Relaxed structures from a DFT study of N on Ge's site next to S on Ge's site in Ge (Fd-3m); at the measured lattice

They can include metastable forms, forms that only their symmetry keeps from distorting, and reference structures, such as a clean host or a free molecule. Many lattices were held, and may come from another functional. Learned potentials proposed many of the starting structures, and made any amorphous part.

A supercell with the defect (62 Ge, 1 N and 1 S atoms, charge +1), relaxed in r2SCAN:
64
Lattice="-11.3141 0.0001 0 -0.0001 11.3155 0 0 0 -11.3156" pbc="T T T"
Ge -10.723 0.355 -10.72
Ge -2.101 3.489 -10.657
Ge -1.779 9.319 -10.733
Ge -4.916 0.673 -10.645
Ge -7.819 3.47 -10.618
Ge -10.577 6.324 -10.571
Ge -4.875 6.402 -10.626
Ge -7.736 9.145 -10.56
Ge -0.714 1.987 -9.298
Ge -3.396 10.621 -9.291
Ge -6.348 2.103 -9.222
Ge -9.171 4.907 -9.173
Ge -3.512 4.931 -9.222
Ge -6.302 7.754 -9.169
Ge -0.659 7.771 -9.186
Ge -9.179 10.547 -9.181
Ge -7.795 0.698 -7.787
Ge -2.121 0.712 -7.77
Ge -10.629 3.473 -7.832
Ge -4.968 3.554 -7.816
Ge -7.767 6.358 -7.772
Ge -2.115 6.376 -7.79
Ge -4.876 9.211 -7.816
Ge -10.577 9.155 -7.739
Ge -9.23 2.107 -6.36
Ge -3.556 2.147 -6.409
Ge -6.367 4.952 -6.366
Ge -0.69 4.967 -6.381
Ge -6.371 10.595 -6.38
Ge -0.698 10.601 -6.374
Ge -9.171 7.758 -6.32
Ge -3.513 7.808 -6.345
Ge -5.01 0.783 -4.999
Ge -7.831 3.561 -4.975
Ge -2.177 3.586 -5
Ge -4.968 6.401 -4.968
Ge -10.645 0.674 -4.909
Ge -10.629 6.417 -4.887
Ge -7.819 9.203 -4.884
Ge -2.101 9.243 -4.904
Ge -6.432 2.148 -3.562
Ge -0.785 2.17 -3.585
Ge -3.555 4.995 -3.56
Ge -3.607 10.693 -3.592
Ge -9.23 4.946 -3.521
Ge -6.348 7.808 -3.517
Ge -0.714 7.883 -3.402
Ge -9.284 10.596 -3.413
S -2.242 0.82 -2.234
Ge -5.01 3.584 -2.197
Ge -7.785 0.704 -2.118
Ge -10.645 3.493 -2.089
Ge -7.795 6.373 -2.113
Ge -2.121 6.356 -2.125
Ge -4.915 9.231 -2.088
Ge -10.723 9.306 -1.771
Ge -3.607 2.178 -0.79
Ge -9.285 1.998 -0.694
Ge -6.37 4.966 -0.693
Ge -0.698 4.959 -0.7
Ge -3.396 7.878 -0.719
Ge -6.383 10.594 -0.693
Ge -9.18 7.767 -0.646
N -0.344 10.267 -0.366

A supercell with the defect (62 Ge, 1 N and 1 S atoms, charge +1), relaxed in HSE06:
64
Lattice="-11.3141 0.0001 0 -0.0001 11.3155 0 0 0 -11.3156" pbc="T T T"
Ge -10.727 0.346 -10.725
Ge -2.101 3.486 -10.657
Ge -1.769 9.322 -10.736
Ge -4.914 0.671 -10.643
Ge -7.822 3.466 -10.619
Ge -10.579 6.321 -10.571
Ge -4.875 6.401 -10.625
Ge -7.734 9.145 -10.56
Ge -0.711 1.983 -9.301
Ge -3.393 10.615 -9.292
Ge -6.348 2.104 -9.222
Ge -9.172 4.906 -9.175
Ge -3.511 4.932 -9.222
Ge -6.301 7.755 -9.169
Ge -0.656 7.772 -9.187
Ge -9.18 10.546 -9.182
Ge -7.794 0.699 -7.788
Ge -2.12 0.708 -7.772
Ge -10.629 3.47 -7.834
Ge -4.968 3.552 -7.816
Ge -7.769 6.358 -7.772
Ge -2.113 6.377 -7.791
Ge -4.876 9.21 -7.815
Ge -10.578 9.156 -7.736
Ge -9.229 2.108 -6.361
Ge -3.554 2.145 -6.413
Ge -6.366 4.952 -6.366
Ge -0.689 4.967 -6.381
Ge -6.372 10.593 -6.379
Ge -0.699 10.602 -6.372
Ge -9.172 7.76 -6.319
Ge -3.511 7.808 -6.345
Ge -5.011 0.784 -5.001
Ge -7.831 3.559 -4.974
Ge -2.181 3.59 -5.004
Ge -4.967 6.4 -4.967
Ge -10.645 0.675 -4.907
Ge -10.629 6.42 -4.884
Ge -7.822 9.204 -4.88
Ge -2.101 9.243 -4.901
Ge -6.431 2.148 -3.562
Ge -0.788 2.174 -3.59
Ge -3.553 4.998 -3.558
Ge -3.607 10.696 -3.591
Ge -9.229 4.947 -3.521
Ge -6.347 7.808 -3.518
Ge -0.712 7.886 -3.397
Ge -9.286 10.598 -3.408
S -2.255 0.835 -2.249
Ge -5.011 3.587 -2.197
Ge -7.783 0.704 -2.118
Ge -10.646 3.491 -2.09
Ge -7.794 6.373 -2.113
Ge -2.12 6.358 -2.122
Ge -4.913 9.229 -2.086
Ge -10.727 9.311 -1.761
Ge -3.607 2.177 -0.793
Ge -9.287 1.993 -0.696
Ge -6.372 4.965 -0.692
Ge -0.699 4.957 -0.701
Ge -3.393 7.879 -0.714
Ge -6.38 10.595 -0.694
Ge -9.18 7.768 -0.645
N -0.344 10.266 -0.364

A supercell with the defect (62 Ge, 1 N and 1 S atoms, charge +1), relaxed in PBEsol:
64
Lattice="-11.3141 0.0001 0 -0.0001 11.3155 0 0 0 -11.3156" pbc="T T T"
Ge -10.724 0.349 -10.722
Ge -2.106 3.483 -10.661
Ge -1.772 9.326 -10.74
Ge -4.913 0.674 -10.644
Ge -7.823 3.466 -10.618
Ge -10.581 6.323 -10.573
Ge -4.868 6.4 -10.626
Ge -7.729 9.142 -10.557
Ge -0.711 1.982 -9.305
Ge -3.39 10.62 -9.294
Ge -6.349 2.103 -9.223
Ge -9.171 4.908 -9.175
Ge -3.51 4.929 -9.221
Ge -6.293 7.752 -9.167
Ge -0.66 7.772 -9.187
Ge -9.176 10.544 -9.182
Ge -7.794 0.697 -7.784
Ge -2.117 0.709 -7.77
Ge -10.629 3.469 -7.84
Ge -4.97 3.553 -7.818
Ge -7.767 6.36 -7.773
Ge -2.114 6.373 -7.787
Ge -4.869 9.21 -7.815
Ge -10.581 9.157 -7.738
Ge -9.234 2.107 -6.364
Ge -3.555 2.146 -6.415
Ge -6.367 4.951 -6.365
Ge -0.683 4.965 -6.379
Ge -6.367 10.59 -6.378
Ge -0.698 10.602 -6.37
Ge -9.171 7.761 -6.321
Ge -3.51 7.807 -6.342
Ge -5.015 0.79 -5.001
Ge -7.84 3.564 -4.978
Ge -2.185 3.591 -5.005
Ge -4.97 6.402 -4.967
Ge -10.647 0.676 -4.903
Ge -10.629 6.425 -4.883
Ge -7.823 9.203 -4.88
Ge -2.106 9.247 -4.898
Ge -6.442 2.151 -3.565
Ge -0.797 2.169 -3.585
Ge -3.554 5.001 -3.558
Ge -3.609 10.702 -3.592
Ge -9.234 4.949 -3.521
Ge -6.348 7.808 -3.517
Ge -0.712 7.891 -3.397
Ge -9.286 10.595 -3.408
S -2.234 0.808 -2.221
Ge -5.015 3.586 -2.204
Ge -7.783 0.702 -2.115
Ge -10.648 3.487 -2.092
Ge -7.794 6.369 -2.112
Ge -2.117 6.357 -2.122
Ge -4.912 9.23 -2.089
Ge -10.724 9.307 -1.765
Ge -3.61 2.178 -0.799
Ge -9.287 1.994 -0.692
Ge -6.367 4.964 -0.689
Ge -0.698 4.955 -0.701
Ge -3.39 7.881 -0.717
Ge -6.379 10.594 -0.693
Ge -9.177 7.768 -0.643
N -0.351 10.28 -0.38

A supercell with the defect (62 Ge, 1 N and 1 S atoms, charge +1), relaxed in RPBE:
64
Lattice="-11.3141 0.0001 0 -0.0001 11.3155 0 0 0 -11.3156" pbc="T T T"
Ge -10.723 0.357 -10.724
Ge -2.104 3.482 -10.661
Ge -1.779 9.327 -10.741
Ge -4.914 0.672 -10.642
Ge -7.822 3.465 -10.619
Ge -10.58 6.323 -10.573
Ge -4.867 6.401 -10.628
Ge -7.729 9.141 -10.557
Ge -0.71 1.983 -9.305
Ge -3.392 10.617 -9.293
Ge -6.349 2.102 -9.222
Ge -9.17 4.907 -9.174
Ge -3.507 4.928 -9.222
Ge -6.292 7.751 -9.166
Ge -0.663 7.773 -9.189
Ge -9.176 10.547 -9.182
Ge -7.792 0.698 -7.783
Ge -2.117 0.709 -7.77
Ge -10.632 3.467 -7.841
Ge -4.969 3.554 -7.818
Ge -7.767 6.36 -7.774
Ge -2.113 6.372 -7.786
Ge -4.867 9.213 -7.815
Ge -10.58 9.157 -7.739
Ge -9.236 2.105 -6.363
Ge -3.554 2.146 -6.415
Ge -6.367 4.95 -6.365
Ge -0.679 4.964 -6.379
Ge -6.368 10.587 -6.377
Ge -0.698 10.602 -6.371
Ge -9.171 7.76 -6.32
Ge -3.508 7.808 -6.341
Ge -5.015 0.789 -5.001
Ge -7.842 3.565 -4.979
Ge -2.181 3.59 -5.003
Ge -4.969 6.402 -4.968
Ge -10.645 0.675 -4.902
Ge -10.632 6.426 -4.881
Ge -7.822 9.205 -4.879
Ge -2.104 9.247 -4.897
Ge -6.443 2.152 -3.565
Ge -0.796 2.164 -3.58
Ge -3.554 5.001 -3.558
Ge -3.608 10.701 -3.588
Ge -9.236 4.948 -3.519
Ge -6.348 7.807 -3.516
Ge -0.71 7.891 -3.397
Ge -9.285 10.593 -3.409
S -2.227 0.798 -2.211
Ge -5.015 3.586 -2.203
Ge -7.781 0.702 -2.116
Ge -10.646 3.486 -2.09
Ge -7.793 6.368 -2.113
Ge -2.117 6.357 -2.123
Ge -4.913 9.228 -2.088
Ge -10.723 9.309 -1.773
Ge -3.609 2.174 -0.798
Ge -9.286 1.994 -0.691
Ge -6.368 4.963 -0.685
Ge -0.698 4.955 -0.701
Ge -3.392 7.881 -0.714
Ge -6.381 10.593 -0.692
Ge -9.177 7.768 -0.646
N -0.374 10.304 -0.403
